Relaxed structures from a DFT study of La on Al's site in YAl3N4 (Cm)

They can include metastable forms and reference structures, such as a clean host or a free molecule. Learned potentials proposed many of the starting structures, and made any amorphous part.

A periodic cell (27 Al, 36 N and 9 Y atoms), relaxed in r2SCAN:
72
Lattice="0 -9.8123 0 9.1326 0 5.0285 -8.6343 -4.9061 5.0669" pbc="T T T"
N 0.15 -8.177 1.347
N 0.15 -4.907 1.347
N 0.15 -1.636 1.347
Al 1.856 -8.175 2.086
Al 1.856 -4.905 2.085
Al 1.856 -1.634 2.086
Al -1.333 -8.18 2.455
Al -1.332 -4.909 2.455
Al -1.332 -1.639 2.455
N -1.206 -9.816 3.439
N 4.715 -8.18 3.425
N -1.206 -6.545 3.439
N 4.715 -4.908 3.425
N -1.206 -3.274 3.439
N 4.716 -1.638 3.426
N -4.632 -9.81 3.969
N 1.29 -8.174 3.955
N -4.633 -6.539 3.969
N 1.289 -4.904 3.955
N -4.633 -3.269 3.968
N 1.29 -1.633 3.956
Al -5.518 -11.446 4.482
Al 0.404 -9.81 4.47
Al -5.518 -8.175 4.482
Al 6.325 -8.175 4.457
Al 0.404 -6.54 4.47
Al -5.518 -4.904 4.483
Al 6.325 -4.904 4.457
Al 0.404 -3.269 4.47
Al 6.326 -1.633 4.457
Y 3.221 -8.177 5.038
Y 3.221 -4.907 5.038
Y 3.221 -1.636 5.038
Y -8.624 -11.448 5.063
Y -2.7 -9.813 5.051
Y -8.624 -8.178 5.064
Y -2.701 -6.542 5.051
Y -8.624 -4.906 5.064
Y -2.701 -3.271 5.051
N -2.561 -11.448 6.401
N 3.361 -9.813 6.388
N -2.561 -8.177 6.401
N 3.36 -6.542 6.389
N -2.562 -4.907 6.401
N 3.361 -3.272 6.388
N -5.814 -11.446 6.526
N 0.108 -9.811 6.513
N -5.814 -8.176 6.526
N 6.03 -8.176 6.5
N 0.108 -6.54 6.513
N -5.815 -4.905 6.526
N 6.03 -4.906 6.5
N 0.108 -3.269 6.514
N 6.03 -1.635 6.501
Al -0.856 -11.446 7.141
Al 5.067 -9.812 7.128
Al -0.856 -8.176 7.141
Al 5.066 -6.541 7.128
Al -0.856 -4.905 7.14
Al 5.066 -3.27 7.127
Al -4.044 -11.45 7.509
Al 1.878 -9.815 7.496
Al -4.044 -8.179 7.509
Al 1.878 -6.544 7.497
Al -4.044 -4.909 7.508
Al 1.878 -3.274 7.497
N 2.004 -11.451 8.48
N 2.004 -8.18 8.48
N 2.004 -4.909 8.481
N -1.423 -11.445 9.01
N -1.423 -8.175 9.01
N -1.423 -4.904 9.01

A periodic cell (26 Al, 1 La, 36 N and 9 Y atoms), relaxed in r2SCAN:
72
Lattice="0 -9.8123 0 9.1326 0 5.0285 -8.6343 -4.9061 5.0669" pbc="T T T"
Y 0 -3.244 0
Y 0.057 -9.814 0.06
N 0.162 -4.908 1.306
N 0.148 -8.177 1.425
N 0.147 -1.636 1.431
Al 1.876 -4.908 2.033
Al 1.929 -8.098 2.057
Al 1.929 -1.717 2.058
Al -1.484 -8.143 2.344
Al -1.488 -1.667 2.346
Al -1.313 -4.907 2.44
N -1.685 -9.811 3.205
N 4.759 -8.184 3.356
N -1.218 -6.564 3.407
N 4.716 -4.904 3.435
N -1.217 -3.25 3.405
N 4.759 -1.623 3.353
N -4.76 -9.81 3.911
N 1.552 -7.89 3.895
N 1.255 -4.909 3.883
N 1.56 -1.932 3.896
N 7.183 -6.556 3.994
N -4.592 -6.533 3.973
N -4.591 -3.277 3.974
N 7.184 -3.253 3.994
Al 6.336 -8.189 4.417
Al 0.43 -6.492 4.415
Al 0.431 -3.326 4.413
Al 6.336 -1.62 4.413
Al -5.527 -11.48 4.468
La 0.385 -9.818 4.5
Al -5.53 -8.143 4.469
Al -5.501 -4.906 4.475
Al 6.317 -4.904 4.491
Y -2.907 -9.814 5.035
Y 3.149 -4.906 4.992
Y -2.658 -13.067 5.067
Y 3.386 -8.133 5.08
Y -2.659 -6.548 5.068
Y 3.389 -1.679 5.084
N -2.516 -11.407 6.388
N 3.295 -9.812 6.379
N -2.517 -8.214 6.384
N 5.919 -8.13 6.399
N 3.349 -6.478 6.405
N -2.531 -4.902 6.389
N 3.348 -3.336 6.408
N 5.918 -1.681 6.395
N -5.76 -11.418 6.462
N -5.758 -8.209 6.463
N 0.106 -6.549 6.499
N -5.817 -4.907 6.504
N 6.05 -4.905 6.513
N 0.105 -3.262 6.497
N 0.109 -9.811 6.933
Al 5.072 -9.811 7.13
Al 5.045 -6.489 7.128
Al -0.835 -4.905 7.141
Al 5.044 -3.322 7.129
Al -0.865 -11.434 7.232
Al -0.866 -8.188 7.231
Al -4.009 -11.44 7.496
Al -4.008 -8.18 7.496
Al 1.866 -6.526 7.495
Al -4.042 -4.903 7.464
Al 1.864 -3.284 7.495
Al 1.921 -9.812 7.616
N 2.01 -11.507 8.519
N 2.009 -8.116 8.518
N 1.998 -4.905 8.503
N -1.371 -4.904 9.024
Y 0.497 -11.475 10.094

A periodic cell (26 Al, 1 La, 36 N and 9 Y atoms, charge +2), relaxed in r2SCAN:
72
Lattice="0 -9.8123 0 9.1326 0 5.0285 -8.6343 -4.9061 5.0669" pbc="T T T"
Y 0.085 -9.815 0.105
N 0.138 -4.914 1.272
N 0.138 -8.192 1.501
N 0.139 -1.624 1.5
Al 1.835 -4.908 2.046
Al 1.94 -8.08 2.093
Al 1.942 -1.739 2.093
Al -1.54 -8.097 2.305
Al -1.54 -1.718 2.303
Al -1.322 -4.911 2.414
N -1.92 -9.815 3.055
N 4.757 -8.19 3.349
N 4.761 -1.628 3.333
N -1.2 -6.564 3.397
N 4.705 -4.91 3.427
N -1.196 -3.256 3.391
N 1.607 -7.869 3.93
N 1.261 -4.909 3.889
N 1.622 -1.951 3.93
N -4.813 -9.81 3.963
N -4.559 -6.51 3.998
N -4.55 -3.301 4.004
La 0.366 -9.819 4.21
Al 6.36 -8.173 4.397
Al 0.457 -6.495 4.435
Al 0.464 -3.319 4.434
Al 6.363 -1.641 4.391
Al -5.494 -4.904 4.483
Al 6.337 -4.907 4.464
Al -5.478 -11.555 4.565
Al -5.486 -8.067 4.564
Y 3.155 -4.894 5.012
Y -8.607 -11.5 5.059
Y -2.848 -9.812 5.085
Y -8.611 -8.135 5.064
Y 3.438 -8.132 5.129
Y -2.614 -6.516 5.062
Y -2.599 -3.284 5.063
Y 3.459 -1.664 5.128
N 5.931 -8.054 6.345
N 5.932 -1.757 6.34
N -2.648 -11.474 6.404
N 3.527 -9.806 6.403
N -2.65 -8.145 6.397
N 3.333 -6.467 6.43
N -2.545 -4.9 6.43
N 3.337 -3.324 6.436
N -5.802 -11.423 6.49
N -0.441 -9.811 6.47
N -5.799 -8.211 6.49
N 0.071 -6.551 6.5
N -5.847 -4.909 6.521
N 6.044 -4.906 6.501
N 0.072 -3.262 6.496
Al 5.044 -6.467 7.132
Al 5.049 -3.342 7.138
Al -0.932 -11.469 7.173
Al 5.332 -9.816 7.157
Al -0.937 -8.153 7.168
Al -0.829 -4.905 7.18
Al -4.103 -11.443 7.519
Al -4.103 -8.188 7.513
Al 1.844 -6.536 7.495
Al -4.078 -4.903 7.46
Al 1.843 -3.271 7.493
Al 2.621 -9.809 7.935
N 2.068 -11.497 8.53
N 2.063 -8.124 8.533
N 1.987 -4.903 8.505
N -1.41 -11.449 9.019
N -1.411 -8.176 9.015
N -1.346 -4.907 9.052

A periodic cell (26 Al, 1 La, 36 N and 9 Y atoms, charge -2, atomic moments summing to 1.1 μB), relaxed in r2SCAN:
72
Lattice="0 -9.8123 0 9.1326 0 5.0285 -8.6343 -4.9061 5.0669" pbc="T T T"
Y 0.025 -9.814 0.117
N 0.141 -4.904 1.242
N 0.167 -8.165 1.465
N 0.168 -1.648 1.469
Al 1.821 -4.905 2.038
Al 1.956 -8.063 2.083
Al 1.958 -1.749 2.083
Al -1.542 -8.085 2.275
Al -1.543 -1.729 2.274
Al -1.345 -4.906 2.378
N -1.869 -9.813 2.877
N -1.26 -6.528 3.324
N -1.26 -3.285 3.326
N 4.72 -8.191 3.371
N 4.722 -1.622 3.369
N 4.648 -4.907 3.509
N 1.603 -7.829 3.918
N 1.149 -4.906 3.868
N 1.608 -1.986 3.92
N -4.606 -9.811 4.004
N -4.558 -6.53 4.001
N 7.203 -6.539 3.968
N -4.558 -3.279 4
N 7.202 -3.272 3.968
La 0.359 -9.819 4.162
Al 6.317 -8.155 4.39
Al 0.372 -6.531 4.404
Al 0.374 -3.283 4.404
Al 6.318 -1.656 4.388
Al -5.455 -11.44 4.492
Al -5.456 -8.181 4.492
Al -5.471 -4.904 4.519
Al 6.299 -4.905 4.484
Y -2.619 -9.81 5.049
Y 3.035 -4.906 5.005
Y -2.601 -13.016 5.083
Y -2.599 -6.608 5.082
Y 3.406 -8.144 5.152
Y 3.412 -1.669 5.152
N 5.887 -8.042 6.33
N 5.887 -1.768 6.327
N 3.33 -6.45 6.443
N -2.527 -4.906 6.381
N 3.328 -3.362 6.443
N -5.79 -11.401 6.478
N -2.604 -11.405 6.479
N 3.407 -9.812 6.47
N -5.789 -8.223 6.477
N -2.604 -8.22 6.479
N -5.807 -4.905 6.526
N 6.027 -4.906 6.487
N 0.107 -6.519 6.565
N 0.104 -3.291 6.562
N 0.152 -9.81 6.862
Al 5.037 -6.46 7.133
Al 5.036 -3.35 7.133
Al -0.862 -11.407 7.151
Al 5.261 -9.811 7.205
Al -0.861 -8.214 7.15
Al -0.842 -4.905 7.175
Al -4.079 -11.421 7.531
Al -4.078 -8.204 7.531
Al 1.868 -6.52 7.543
Al -4.037 -4.907 7.473
Al 1.866 -3.292 7.542
Al 1.929 -9.812 7.583
N 2.07 -11.487 8.532
N 2.071 -8.138 8.532
N 2.003 -4.905 8.583
N -1.398 -14.716 9.05
Y 0.52 -11.488 10.063
Y 0.522 -8.132 10.062

A periodic cell (26 Al, 1 La, 36 N and 9 Y atoms, charge -4), relaxed in r2SCAN:
72
Lattice="0 -9.8123 0 9.1326 0 5.0285 -8.6343 -4.9061 5.0669" pbc="T T T"
N 0.154 -4.904 1.036
N 0.172 -8.199 1.2
N 0.172 -1.61 1.207
Al 1.858 -4.908 1.819
Al 1.931 -8.151 1.889
Al 1.932 -1.661 1.895
Al -1.415 -4.905 2.098
Al -1.465 -8.187 2.165
Al -1.467 -1.622 2.166
N -1.341 -6.53 2.995
N -1.343 -3.28 2.996
N -1.511 -9.809 3.109
N 4.667 -8.177 3.38
N 4.671 -1.637 3.377
N 4.507 -4.904 3.472
N 1.203 -4.908 3.574
N 1.532 -7.952 3.69
N 1.537 -1.865 3.697
N -4.537 -9.812 3.948
N -4.406 -6.549 4.009
Al 0.317 -6.543 3.952
N -4.405 -3.259 4.008
Al 0.317 -3.274 3.95
N 6.956 -6.497 4.105
N 6.958 -3.314 4.106
N 6.959 -9.811 4.185
Al -5.343 -11.471 4.514
Al -5.342 -8.155 4.515
Al 6.191 -8.159 4.505
Al 6.1 -4.905 4.547
Al 6.195 -1.653 4.503
La 0.407 -9.816 4.603
Al -5.275 -4.906 4.562
Y -2.662 -9.816 5.017
Y 3.264 -8.099 5.048
Y -2.364 -6.564 5.046
Y 2.878 -4.904 5.011
Y -2.365 -3.255 5.048
Y 3.272 -1.723 5.048
N 3.233 -9.815 6.33
N -5.731 -11.432 6.408
N -2.577 -11.433 6.437
N -5.73 -8.196 6.409
N -2.574 -8.199 6.434
N 5.813 -8.158 6.424
N 3.292 -6.479 6.42
N -2.476 -4.909 6.426
N 3.291 -3.337 6.422
N 5.814 -1.653 6.423
N -5.702 -4.907 6.475
N 5.877 -4.907 6.461
Al 5.018 -9.811 7.104
Al 5.034 -6.5 7.145
Al 5.034 -3.311 7.146
N 0.099 -9.814 7.192
Al -0.953 -11.483 7.381
Al -0.949 -8.143 7.381
Al -4.091 -11.44 7.506
Al -4.089 -8.186 7.504
Al -4.013 -4.907 7.486
Al -0.924 -4.907 7.472
N 0.088 -13.097 7.669
Al 1.972 -13.1 7.722
Al 1.983 -9.813 7.693
N 0.09 -6.528 7.672
Al 1.973 -6.524 7.723
N 2.248 -11.443 8.576
N 2.249 -8.182 8.575
N 2.306 -4.906 8.642
Y 0.455 -11.507 9.85
Y 0.458 -8.108 9.852
Y 0.494 -4.906 9.868

A periodic cell (26 Al, 1 La, 36 N and 9 Y atoms, charge -4, atomic moments summing to 1.1 μB), relaxed in r2SCAN:
72
Lattice="0 -9.8123 0 9.1326 0 5.0285 -8.6343 -4.9061 5.0669" pbc="T T T"
N 0.15 -4.9 1.06
N 0.171 -8.195 1.19
N 0.166 -1.623 1.192
Al 1.897 -4.911 1.789
Al 1.908 -8.133 1.915
Al 1.906 -1.67 1.916
Al -1.455 -4.91 2.091
Al -1.454 -8.198 2.169
Al -1.457 -1.612 2.171
N -1.351 -6.528 2.997
N -1.345 -3.283 3.019
N -1.471 -9.812 3.106
N 4.662 -8.171 3.388
N 4.651 -1.642 3.403
N 1.276 -4.909 3.535
N 4.529 -4.914 3.454
N 1.463 -7.857 3.699
N 1.445 -1.932 3.704
Al 0.333 -3.368 3.846
Al 0.302 -6.448 3.924
N -4.517 -9.811 3.979
N -4.4 -6.537 4.011
N -4.391 -3.273 4.014
N 6.959 -6.505 4.12
N 6.951 -3.308 4.12
N 6.976 -9.81 4.155
Al -5.321 -11.475 4.519
Al 6.188 -8.167 4.517
Al -5.322 -8.147 4.526
Al 6.099 -4.907 4.546
Al 6.186 -1.646 4.519
La 0.509 -9.783 4.633
Al -5.289 -4.907 4.565
Y -2.612 -9.803 5.03
Y 3.217 -8.166 5.026
Y -2.369 -6.549 5.048
Y 2.926 -4.916 5.01
Y -2.374 -3.29 5.048
Y 3.202 -1.651 5.035
N -5.717 -11.44 6.405
N -2.544 -11.447 6.42
N 3.288 -9.815 6.41
N -5.722 -8.184 6.416
N -2.567 -8.181 6.443
N 5.831 -8.162 6.431
N 3.283 -6.512 6.401
N -2.535 -4.917 6.44
N 3.278 -3.313 6.396
N 5.834 -1.654 6.438
N -5.739 -4.907 6.493
N 5.852 -4.904 6.458
Al 5.042 -9.811 7.135
Al 5.018 -6.52 7.138
Al 5.01 -3.295 7.135
N 0.105 -9.811 7.258
Al -0.969 -11.452 7.417
Al -0.97 -8.162 7.407
Al -0.931 -4.916 7.418
N 0.073 -13.072 7.535
Al -4.072 -11.445 7.497
Al -4.084 -8.183 7.513
Al -4.054 -4.912 7.508
N 0.082 -6.552 7.614
Al 1.964 -13.095 7.696
Al 2.009 -9.814 7.725
Al 1.972 -6.533 7.707
N 2.257 -11.462 8.593
N 2.262 -8.172 8.598
N 2.295 -4.901 8.623
Y 0.461 -8.119 9.843
Y 0.467 -11.496 9.859
Y 0.494 -4.911 9.867

A periodic cell (26 Al, 1 La, 36 N and 9 Y atoms, charge -3, atomic moments summing to 0.5 μB), relaxed in r2SCAN:
72
Lattice="0 -9.8123 0 9.1326 0 5.0285 -8.6343 -4.9061 5.0669" pbc="T T T"
N 0.16 -4.898 1.064
N 0.172 -8.215 1.221
N 0.164 -1.618 1.227
Al 1.886 -4.916 1.815
Al 1.935 -8.159 1.904
Al 1.933 -1.653 1.906
Al -1.426 -4.913 2.108
Al -1.47 -8.196 2.176
Al -1.477 -1.611 2.181
N -1.336 -6.534 3.001
N -1.327 -3.278 3.034
N -1.514 -9.813 3.149
N 4.689 -8.171 3.364
N 4.669 -1.632 3.387
N 4.532 -4.918 3.46
N 1.234 -4.915 3.583
N 1.535 -7.952 3.71
N 1.503 -1.859 3.719
Al 0.37 -3.301 3.81
N -4.579 -9.813 3.936
N -4.417 -6.548 4.012
Al 0.319 -6.535 3.961
N -4.399 -3.263 4.02
N 6.983 -6.503 4.122
N 6.959 -3.311 4.115
N 6.981 -9.803 4.179
Al -5.36 -11.48 4.505
Al 6.202 -8.161 4.507
Al -5.363 -8.147 4.516
Al 6.198 -1.646 4.507
La 0.393 -9.761 4.628
Al -5.289 -4.907 4.561
Al 6.113 -4.906 4.551
Y -2.722 -9.795 5.011
Y 3.291 -8.097 5.043
Y -2.376 -6.569 5.04
Y 2.924 -4.912 5.014
Y -2.378 -3.273 5.046
Y 3.259 -1.715 5.048
N 3.22 -9.811 6.325
N -5.724 -11.439 6.405
N -2.529 -11.422 6.408
N -5.728 -8.191 6.422
N -2.571 -8.195 6.437
N 5.812 -8.163 6.426
N 3.293 -6.484 6.424
N -2.482 -4.921 6.419
N 3.292 -3.334 6.418
N 5.82 -1.651 6.434
N -5.712 -4.912 6.482
N 5.88 -4.902 6.469
Al 4.998 -9.811 7.101
Al 5.024 -3.308 7.147
N 0.094 -9.808 7.187
Al 5.03 -6.503 7.153
Al -0.954 -11.457 7.415
Al -0.956 -8.14 7.39
N 0.069 -13.089 7.49
Al -4.061 -11.442 7.487
Al -4.079 -8.183 7.514
Al -4.013 -4.91 7.484
Al -0.928 -4.919 7.459
Al 1.949 -13.1 7.694
Al 1.978 -9.813 7.695
N 0.085 -6.532 7.665
Al 1.965 -6.524 7.717
N 2.224 -11.457 8.572
N 2.233 -8.179 8.577
N 2.29 -4.893 8.633
Y 0.473 -11.507 9.894
Y 0.456 -8.11 9.857
Y 0.501 -4.922 9.886

A periodic cell (26 Al, 1 La, 36 N and 9 Y atoms, charge -3, atomic moments summing to 1.6 μB), relaxed in r2SCAN:
72
Lattice="0 -9.8123 0 9.1326 0 5.0285 -8.6343 -4.9061 5.0669" pbc="T T T"
N 0.155 -4.904 1.094
N 0.168 -8.184 1.206
N 0.168 -1.624 1.208
Al 1.905 -4.906 1.816
Al 1.925 -8.14 1.907
Al 1.923 -1.671 1.911
Al -1.462 -4.903 2.106
Al -1.469 -8.201 2.172
Al -1.468 -1.607 2.176
N -1.349 -6.527 3.025
N -1.349 -3.279 3.028
N -1.49 -9.807 3.103
N 4.671 -8.177 3.384
N 4.672 -1.637 3.384
N 4.544 -4.907 3.457
N 1.251 -4.908 3.589
N 1.481 -7.877 3.7
N 1.478 -1.936 3.704
Al 0.338 -6.482 3.807
Al 0.338 -3.337 3.811
N -4.53 -9.812 3.975
N -4.413 -6.541 4.019
N -4.412 -3.27 4.019
N 6.973 -6.51 4.133
N 6.972 -3.302 4.134
N 6.999 -9.812 4.17
Al -5.341 -11.47 4.52
Al -5.34 -8.156 4.521
Al 6.19 -8.169 4.518
Al 6.192 -1.644 4.519
La 0.485 -9.815 4.638
Al -5.308 -4.907 4.556
Al 6.113 -4.906 4.551
Y -2.625 -9.816 5.025
Y 3.244 -8.155 5.034
Y -2.398 -6.554 5.047
Y 2.951 -4.908 5.016
Y 3.243 -1.666 5.035
Y -2.398 -3.266 5.051
N -5.724 -11.434 6.418
N -2.552 -11.44 6.437
N 3.275 -9.816 6.405
N -5.723 -8.191 6.42
N -2.549 -8.192 6.434
N 5.83 -8.159 6.436
N 3.285 -6.505 6.408
N -2.509 -4.911 6.426
N 3.284 -3.313 6.408
N 5.832 -1.652 6.438
N -5.74 -4.907 6.488
N 5.861 -4.906 6.466
Al 5.031 -9.811 7.136
Al 5.012 -6.516 7.142
Al 5.012 -3.295 7.143
N 0.098 -9.812 7.262
Al -0.967 -11.452 7.421
Al -0.965 -8.173 7.422
Al -0.936 -4.907 7.445
N 0.068 -13.078 7.468
Al -4.072 -11.443 7.504
Al -4.069 -8.183 7.504
N 0.069 -6.547 7.47
Al -4.04 -4.908 7.493
Al 1.951 -13.092 7.688
Al 1.998 -9.813 7.722
Al 1.952 -6.533 7.688
N 2.236 -11.462 8.595
N 2.236 -8.163 8.595
N 2.267 -4.906 8.617
Y 0.468 -11.486 9.875
Y 0.468 -8.133 9.876
Y 0.506 -4.904 9.907

A periodic cell (26 Al, 1 La, 36 N and 9 Y atoms, charge -1, atomic moments summing to 0.5 μB), relaxed in r2SCAN:
72
Lattice="0 -9.8123 0 9.1326 0 5.0285 -8.6343 -4.9061 5.0669" pbc="T T T"
Y 0.019 -3.235 0.01
Y 0.038 -9.814 0.101
N 0.147 -4.925 1.274
N 0.146 -8.159 1.439
N 0.173 -1.634 1.478
Al 1.845 -4.908 2.035
Al 1.922 -8.073 2.08
Al 1.97 -1.735 2.074
Al -1.523 -8.101 2.294
Al -1.521 -1.711 2.308
Al -1.328 -4.934 2.416
N -1.823 -9.798 2.998
N -1.236 -3.293 3.34
N 4.76 -1.631 3.333
N 4.712 -8.195 3.392
N -1.237 -6.574 3.413
N 4.686 -4.888 3.472
N 1.548 -7.862 3.916
N 1.204 -4.894 3.873
N 1.611 -1.961 3.915
N -4.669 -9.818 3.978
N -4.599 -6.527 3.976
N 7.195 -6.544 3.969
N -4.559 -3.276 3.995
N 7.21 -3.265 3.979
La 0.365 -9.872 4.294
Al 6.313 -8.163 4.404
Al 0.415 -6.49 4.423
Al 0.392 -3.296 4.413
Al 6.336 -1.639 4.391
Al -5.491 -11.462 4.483
Al -5.493 -8.172 4.474
Al -5.491 -4.893 4.498
Al 6.313 -4.909 4.485
Y -2.745 -9.858 5.046
Y 3.097 -4.886 4.995
Y -2.598 -13.022 5.078
Y 3.366 -8.144 5.132
Y -2.676 -6.544 5.075
Y 3.444 -1.667 5.121
N 5.912 -1.735 6.348
N 3.384 -9.817 6.447
N -2.513 -8.216 6.387
N 5.902 -8.065 6.359
N 3.327 -6.45 6.42
N -2.532 -4.884 6.394
N 3.346 -3.342 6.434
N -5.795 -11.409 6.482
N -2.621 -11.422 6.483
N -5.765 -8.219 6.462
N 0.102 -6.538 6.525
N -5.819 -4.899 6.517
N 6.043 -4.918 6.501
N 0.101 -3.286 6.526
N 0.135 -9.801 6.847
Al 5.027 -6.473 7.12
Al 5.051 -3.343 7.138
Al -0.883 -11.412 7.155
Al 5.221 -9.806 7.194
Al -0.842 -8.198 7.206
Al -0.84 -4.902 7.161
Al -4.086 -11.437 7.539
Al -4.012 -8.199 7.492
Al 1.864 -6.518 7.523
Al -4.047 -4.892 7.472
Al 1.861 -3.286 7.513
Al 1.924 -9.815 7.584
N 2.045 -11.494 8.516
N 2.029 -8.132 8.525
N 1.992 -4.9 8.548
N -1.382 -4.9 9.043
Y 0.509 -11.485 10.057

A periodic cell (26 Al, 1 La, 36 N and 9 Y atoms, charge +1, atomic moments summing to 0.7 μB), relaxed in r2SCAN:
72
Lattice="0 -9.8123 0 9.1326 0 5.0285 -8.6343 -4.9061 5.0669" pbc="T T T"
Y 0.042 -9.816 0.098
N 0.154 -4.908 1.282
N 0.15 -8.187 1.487
N 0.151 -1.627 1.488
Al 1.945 -8.082 2.09
Al 1.851 -4.906 2.053
Al 1.947 -1.729 2.092
Al -1.528 -8.084 2.306
Al -1.528 -1.732 2.304
Al -1.311 -4.908 2.431
N -1.914 -9.815 3.054
N 4.744 -8.182 3.372
N -1.206 -6.562 3.41
N 4.72 -4.905 3.433
N -1.204 -3.255 3.409
N 4.747 -1.63 3.369
N 1.567 -7.893 3.924
N 1.242 -4.906 3.888
N 1.571 -1.919 3.926
N -4.837 -9.812 3.959
N -4.584 -6.509 3.984
N -4.581 -3.3 3.986
La 0.317 -9.813 4.154
Al 6.337 -8.169 4.4
Al 0.441 -6.497 4.429
Al 0.443 -3.315 4.428
Al 6.34 -1.641 4.398
Al -5.51 -4.904 4.492
Al 6.34 -4.904 4.463
Al -5.498 -11.561 4.568
Al -5.497 -8.062 4.567
Y 3.149 -4.905 4.989
Y -8.617 -11.488 5.062
Y -2.904 -9.809 5.062
Y -8.617 -8.137 5.063
Y 3.4 -8.143 5.119
Y -2.65 -6.525 5.056
Y -2.646 -3.286 5.057
Y 3.408 -1.675 5.119
N 5.946 -1.758 6.35
N -2.601 -11.446 6.379
N 3.538 -9.814 6.405
N -2.599 -8.176 6.377
N 5.947 -8.055 6.351
N 3.345 -6.467 6.421
N -2.527 -4.905 6.416
N 3.346 -3.347 6.423
N -5.779 -11.422 6.496
N -0.356 -9.81 6.542
N -5.777 -8.203 6.496
N 0.102 -6.545 6.508
N -5.824 -4.905 6.531
N 6.06 -4.907 6.501
N 0.1 -3.263 6.507
Al 5.336 -9.813 7.142
Al 5.048 -6.467 7.119
Al 5.048 -3.346 7.12
Al -0.923 -11.491 7.181
Al -0.922 -8.129 7.181
Al -0.831 -4.904 7.165
Al -4.052 -11.447 7.521
Al -4.051 -8.176 7.52
Al 1.868 -6.526 7.503
Al -4.042 -4.906 7.484
Al 1.868 -3.287 7.501
Al 2.625 -9.813 7.932
N 2.06 -11.495 8.531
N 2.061 -8.13 8.532
N 1.98 -4.906 8.532
N -1.413 -11.455 9.019
N -1.413 -8.166 9.019
N -1.373 -4.904 9.039

A periodic cell (26 Al, 1 La, 36 N and 9 Y atoms), relaxed in r2SCAN:
72
Lattice="0 -9.8123 0 9.1326 0 5.0285 -8.6343 -4.9061 5.0669" pbc="T T T"
N 0.037 -8.149 1.3
N 0.037 -1.671 1.301
N 0.186 -4.911 1.358
Al 1.728 -8.167 2.032
Al 1.728 -1.648 2.031
Al 1.875 -4.908 2.099
Al -1.308 -4.911 2.434
Al -1.364 -8.179 2.461
Al -1.363 -1.64 2.463
N -1.164 -6.544 3.408
N 4.762 -4.909 3.404
N -1.163 -3.277 3.406
N -1.238 -9.815 3.458
N 4.729 -7.87 3.695
N 4.73 -1.946 3.698
N 1.269 -8.19 3.906
N 1.271 -1.624 3.905
N -4.61 -9.814 4.001
N -4.658 -6.514 3.98
N 1.336 -4.909 3.969
N -4.66 -3.303 3.98
Al 0.39 -9.815 4.442
Al -5.627 -4.908 4.425
Al 6.365 -4.908 4.437
Al -5.508 -11.456 4.487
Al -5.509 -8.172 4.487
Al 0.424 -6.538 4.454
Al 0.425 -3.28 4.452
Al 6.357 -8.097 4.564
Al 6.358 -1.721 4.567
Y -2.672 -6.582 4.949
Y -2.673 -3.231 4.948
Y -8.579 -11.422 5.047
Y -8.58 -8.21 5.049
Y 3.292 -4.913 5.024
Y 9.112 -0.004 5.022
Y 3.14 -11.498 5.113
Y -2.692 -9.812 5.111
Y 3.141 -8.143 5.11
N -2.253 -4.906 6.134
N -6.207 -4.908 6.303
N -2.559 -11.498 6.413
N 3.389 -9.819 6.392
N -2.56 -8.126 6.416
N 3.369 -6.512 6.415
N 3.367 -3.317 6.415
N -5.819 -11.47 6.525
N 0.11 -9.815 6.491
N -5.819 -8.159 6.524
N 0.172 -6.585 6.493
N 6.042 -4.909 6.494
N 0.173 -3.231 6.492
N 6.03 -8.172 6.565
N 6.029 -1.648 6.567
Al -0.838 -11.462 7.14
Al -0.839 -8.166 7.14
Al 5.062 -6.534 7.135
Al -0.71 -4.907 7.094
Al 5.061 -3.287 7.135
Al 5.073 -9.815 7.156
Al -4.037 -11.398 7.534
Al 1.895 -9.815 7.49
Al -4.038 -8.232 7.535
Al 1.881 -6.552 7.483
La -4.043 -4.908 7.511
Al 1.881 -3.269 7.485
N 1.907 -4.911 8.414
N 2.036 -11.446 8.461
N 2.034 -8.187 8.463
N -1.353 -11.424 9.015
N -1.353 -8.202 9.015
N -1.52 -4.908 8.966

A periodic cell (26 Al, 1 La, 36 N and 9 Y atoms, charge +2), relaxed in r2SCAN:
72
Lattice="0 -9.8123 0 9.1326 0 5.0285 -8.6343 -4.9061 5.0669" pbc="T T T"
Y 0.085 -0.126 0.118
N 0.046 -8.154 1.302
N -0.06 -1.875 1.334
N 0.157 -4.99 1.359
Al 1.744 -8.188 2.018
Al 1.846 -4.957 2.111
Al 1.585 -1.807 2.082
Al -1.388 -8.195 2.403
Al -1.33 -4.966 2.431
Al -1.415 -1.706 2.513
Al 4.608 -3.52 2.581
N 5.206 -8.352 2.907
N -1.191 -9.83 3.403
N -1.222 -6.63 3.487
N 4.743 -5.164 3.463
N -1.261 -3.413 3.533
N 1.428 -8.193 3.933
N 4.636 -2.225 3.941
N 1.228 -1.671 3.935
N -4.602 -9.768 3.962
N -4.53 -6.48 4.044
N 1.309 -4.933 3.976
N -4.663 -3.303 4.035
N 7.238 -0.183 4.056
Al -5.507 -11.404 4.43
Al 0.429 -9.789 4.44
Al -5.641 -4.9 4.392
Al 6.547 -8.267 4.457
Al -5.491 -8.117 4.501
Al 0.466 -6.579 4.465
Al 6.358 -5.026 4.481
Al 0.376 -3.326 4.5
Al 6.333 -1.831 4.674
Y 3.515 -8.11 4.829
Y -2.745 -12.777 5.046
Y -2.662 -9.418 4.973
Y -2.523 -6.096 5.079
Y 3.255 -4.847 5.053
Y 3.026 -11.5 5.28
N -2.494 -11.082 6.272
N 3.392 -9.643 6.274
N 3.358 -6.582 6.315
N -6.337 -5.003 6.274
N 6.008 -8.182 6.43
N 0.14 -12.991 6.516
N -5.806 -11.494 6.485
N 0.115 -9.67 6.472
N -2.692 -7.76 6.47
N 0.016 -6.442 6.477
N 6.035 -4.95 6.505
N 3.356 -3.341 6.526
N -5.81 -8.2 6.588
N 5.988 -1.679 6.643
N -2.584 -4.187 6.884
Al -0.817 -11.314 7.092
Al 5.053 -9.804 7.115
Al 5.056 -6.55 7.132
Al -0.916 -8.058 7.159
Al 5.06 -3.321 7.184
Al -3.982 -11.432 7.311
Al -0.727 -4.774 7.325
Al 1.916 -9.654 7.427
Al 1.851 -6.522 7.414
La -4.356 -5.58 7.38
Al 1.845 -13.053 7.518
N 2.053 -11.336 8.376
N 1.876 -4.905 8.4
N 2.056 -8.08 8.473
N -1.338 -11.503 8.969
N -1.422 -8.304 9
Y 0.587 -11.469 10.029
Y 0.505 -8.319 10.017
